Relaxed structures from a DFT study of these cases:
- Ge on Ga's site with added H near the interface of amorphous Al2O3 on amorphous InGa3Zn2O8
- Ge on Ga's site near the interface of amorphous Al2O3 on amorphous InGa3Zn2O8

They can include metastable forms and reference structures, such as a clean host or a free molecule. Learned potentials proposed many of the starting structures, and made any amorphous part.

A periodic cell (Al52Ga30In10O158Zn20), relaxed in r2SCAN:
270
Lattice="11 0 0 0 11 0 0 0 25.3497" pbc="T T T"
Ga 8.341 3.88 0.242
O 7.84 9.351 0.228
O 0.259 9.888 0.279
In 2.495 3.88 0.443
Zn 7.542 0.309 0.693
Zn 3.591 0.649 0.666
O 5.599 7.186 0.785
Ga 9.561 9.058 0.927
Ga 5.518 5.22 0.976
Ga 3.391 7.322 1.022
O 5.766 3.169 1.219
O 8.918 5.436 1.185
O 3.659 5.454 1.167
In 10.95 6.157 1.239
O 1.475 7.705 1.204
O 8.959 2.795 1.626
O 2.978 2.26 1.676
Zn 10.905 2.844 1.708
O 3.272 10.078 1.723
O 0.343 0.959 1.765
Zn 1.418 9.694 1.894
O 8.962 10.521 2.124
O 6.25 0.316 2.158
O 0.773 4.442 2.338
O 9.842 7.755 2.329
Ga 6.014 2.054 2.62
O 5.971 5.474 2.824
Zn 8.28 6.356 2.809
O 3.881 7.795 2.806
Ga 10.262 0.335 3.151
O 7.238 7.95 3.163
Zn 8.671 3.617 3.307
Ga 5.584 7.257 3.325
Ga 2.8 1.965 3.453
Ga 3.811 9.818 3.452
In 7.258 9.979 3.451
O 0.354 9.786 3.594
O 4.628 2.473 3.884
Zn 4.773 4.506 3.935
O 0.959 6.678 3.919
Ga 10.706 8.022 3.95
O 7.255 2.38 3.956
O 2.814 0.297 4.129
Ga 1.274 4.77 4.096
O 9.984 1.815 4.266
O 8.71 5.18 4.345
Zn 2.799 7.102 4.406
O 5.388 9.755 4.385
O 1.74 2.907 4.577
O 3.113 5.157 4.738
O 8.648 10.633 4.9
O 2.935 8.897 5.09
Zn 1.557 10.302 5.134
Ga 8.293 1.464 5.229
O 5.09 7.205 5.169
Ga 5.481 2.369 5.586
O 5.905 4.18 5.638
O 9.994 7.917 5.616
Zn 10.755 2.807 5.815
O 0.533 4.631 5.854
Ga 4.634 8.855 5.981
O 6.656 1.084 6.172
In 7.837 4.918 6.266
Zn 4.812 5.793 6.388
O 8.788 2.803 6.507
In 2.442 3.819 6.586
Zn 10.735 6.265 6.556
In 9.101 9.495 6.645
O 0.457 10.237 6.665
O 4.041 2.399 6.772
O 7.067 9.065 7.134
O 4.57 10.383 7.051
O 0.965 2.322 7.387
O 1.329 7.031 7.383
Ga 6.356 10.736 7.505
O 9.237 5.685 7.56
O 6.362 5.952 7.567
Zn 1.562 0.464 7.747
Ga 0.81 8.698 7.74
O 3.685 5.082 7.81
O 4.221 7.98 7.904
O 8.731 0.138 8.036
Ga 4.448 1.868 8.485
In 8.039 2.149 8.462
O 10.082 8.806 8.515
O 6.134 1.158 8.744
Zn 2.819 6.703 8.66
In 6.234 7.753 8.693
O 2.01 9.555 8.784
Ga 3.891 9.734 8.755
O 3.177 0.676 8.937
Ga 5.487 4.73 8.893
O 7.196 3.95 9.047
Ga 0.364 2.608 9.152
Zn 8.948 5.006 9.306
O 9.659 3.117 9.56
O 5.624 9.698 9.563
O 0.201 0.763 9.65
O 4.514 3.243 9.7
O 1.607 3.815 9.7
Ga 9.568 10.803 9.701
O 7.833 7.324 10.03
Ga 9.597 7.856 10.016
O 5.429 6.076 10.127
Zn 1.855 10.937 10.351
O 8.237 0.893 10.533
O 10.203 6.195 10.534
O 2.026 7.008 10.461
Zn 6.306 0.232 10.637
Ga 3.052 3.224 10.821
O 9.876 9.461 11.015
In 1.078 5.28 11.21
Ga 6.887 6.203 11.247
O 3.077 9.736 11.221
O 2.304 1.632 11.435
In 9.172 2.436 11.67
Ga 2.386 8.173 11.863
O 5.187 1.127 11.973
O 2.977 4.581 12.011
O 8.113 4.974 12.017
O 10.882 3.563 12.083
Zn 3.628 0.138 12.461
Zn 9.51 6.25 12.463
O 6.031 7.024 12.576
Ga 1.039 1.509 12.797
O 10.225 0.992 12.93
Zn 4.415 5.629 12.861
Ga 10.02 9.268 12.898
O 8.705 7.925 13.03
O 0.707 8.362 13
O 3.413 7.394 13.119
Ga 5.884 2.296 13.188
O 7.748 2.461 13.193
O 0.278 5.754 13.286
O 5.837 4.132 13.382
O 1.931 0.006 13.461
Ga 6.87 8.286 13.583
Al 7.715 4.266 13.67
O 6.683 10.089 13.66
Al 0.087 4.053 13.89
O 1.274 2.749 14.045
Al 0.718 7.132 14.317
O 9.421 3.946 14.524
O 9.828 10.022 14.574
Ga 9.628 0.874 14.758
O 7.561 5.726 14.755
O 5.498 1.567 14.917
Al 3.717 7.57 14.89
O 4.228 5.797 15.035
Al 6.469 0.022 15.113
O 5.839 7.709 15.119
O 3.432 9.389 15.083
Al 2.049 10.505 15.123
O 2.072 6.815 15.314
O 10.371 7.302 15.423
O 3.206 3.474 15.622
Al 5.909 5.861 15.565
O 8.045 0.565 15.782
Al 1.577 2.587 15.813
O 0.736 4.329 15.779
Al 2.625 5.151 15.806
Al 8.765 6.579 15.818
O 2.335 0.983 16.025
O 10.593 1.915 15.996
Al 4.765 2.817 16.073
O 8.329 8.316 16.116
Al 10.059 8.991 16.078
O 0.798 9.655 16.076
Al 9.859 3.623 16.361
O 5.894 4.183 16.378
O 5.817 9.967 16.393
Al 6.646 8.345 16.684
Al 4.168 9.48 16.704
O 9.053 5.218 16.926
O 8.17 2.929 16.995
O 4.09 7.757 16.99
O 6.79 6.435 17.135
Al 7.368 4.47 17.341
Al 8.036 1.263 17.44
O 4.451 1.997 17.591
O 2.626 5.358 17.575
O 3.036 10.281 17.677
O 1.644 2.623 17.763
Al 1.309 9.684 17.793
Al 2.81 1.113 17.883
Al 2.946 7.022 18.121
O 10.266 9.157 18.075
O 10.427 3.531 18.189
O 6.638 0.657 18.32
Al 1.28 4.388 18.35
O 1.498 8.018 18.267
O 9.443 0.832 18.434
O 6.889 8.619 18.422
Al 0.016 1.844 18.474
O 0.998 0.257 18.57
O 0.211 5.789 18.605
Al 9.546 5.109 18.932
Al 7.321 6.906 18.89
O 9.073 6.933 19.045
Al 10.842 7.492 18.951
O 7.583 4.846 19.065
Al 5.25 1.632 19.168
Al 9.532 10.282 19.326
Al 6.463 10.131 19.38
O 3.519 1.035 19.638
O 4.821 9.413 19.681
O 3.55 6.833 19.756
O 6.053 2.982 20.111
O 1.969 4.278 20.069
O 6.053 6.511 20.077
O 0.542 1.94 20.218
O 8.043 10.085 20.224
Al 1.053 0.201 20.463
Al 6.243 4.769 20.51
O 5.816 0.534 20.61
Al 4.982 7.882 20.646
O 2.203 9.809 20.586
O 9.852 4.756 20.66
O 0.252 7.566 20.678
Al 3.876 10.57 20.651
Al 3.02 5.537 20.81
O 10.518 10.354 20.756
Al 1.369 3.062 21.236
O 4.45 4.654 21.396
Al 6.644 1.897 21.467
Al 0.102 5.884 21.512
Al 1.809 8.196 21.528
O 6.313 8.61 21.661
O 1.856 6.275 21.907
O 3.656 8.191 21.897
Al 7.687 9.585 21.896
O 8.328 2.369 21.98
O 7.267 4.911 22.032
Al 8.968 4.255 22.152
O 1.075 0.446 22.264
O 2.753 2.483 22.251
O 0.443 3.977 22.392
O 3.998 10.966 22.469
Al 10.703 10.199 22.582
Al 4.196 3.434 22.664
O 9.179 9.067 22.716
O 5.695 2.505 22.841
O 9.843 6.06 22.756
O 7.184 0.096 22.872
Al 2.554 0.85 23.039
O 0.901 8.861 23.039
Al 8.503 1.359 23.457
Al 6.636 5.763 23.462
O 5.064 6.393 23.492
Al 4.261 7.908 23.5
Al 5.451 10.796 23.521
Al 9.294 7.486 23.552
O 10.012 0.483 23.876
O 9.303 3.802 23.961
Al 0.071 3.959 24.078
O 7.634 7.109 24.062
O 5.416 9.146 24.179
O 4.08 3.495 24.432
O 2.139 0.553 24.693
O 2.929 8.004 24.654
Al 5.739 2.607 24.768
O 6.669 4.572 24.845
Al 1.107 8.387 24.782
O 5.158 0.873 24.888
O 7.572 1.924 24.87
O 0.958 5.157 25.003
O 10.321 7.694 24.988
O 0.537 2.59 25.099
Al 6.615 8.184 25.084
Al 0.428 0.744 25.233
